Relaxed structures from a DFT study of the gas-phase abstraction Ru(C6H6)(chd) + OH → Ru(cyclo[CH2CHCHCHCHCH])(C6H6) + H2O; chd: 1,3-cyclohexadiene

They can include metastable forms and fragments. Learned potentials proposed many of the starting structures.

The reactants' complex (12 C, 15 H, 1 O and 1 Ru atoms, doublet), relaxed in ωB97X-D3(BJ):
29
pbc="F F F"
Ru 0.234 0.285 -0.695
C 0.908 -1.984 1.355
H 1.844 -2.552 1.347
C 0.987 -0.519 1.166
H 1.969 -0.07 1.345
C -0.18 0.255 1.404
H -0.04 1.268 1.798
C -1.436 -0.419 1.922
H -2.333 0.149 1.624
H -1.389 -0.366 3.027
C -1.58 -1.885 1.496
H -2.318 -2.392 2.14
H -1.977 -1.929 0.468
C -0.262 -2.621 1.532
H -0.275 -3.707 1.669
C -0.098 1.06 -2.738
H -0.576 0.493 -3.539
C -0.894 1.851 -1.865
H -1.97 1.941 -2.021
C -0.27 2.462 -0.751
H -0.874 3.011 -0.026
C 1.122 2.297 -0.52
H 1.578 2.722 0.377
C 1.922 1.559 -1.441
H 2.993 1.438 -1.263
C 1.313 0.974 -2.57
H 1.898 0.345 -3.244
O -0.261 -1.49 -1.317
H -0.036 -2.178 -0.679
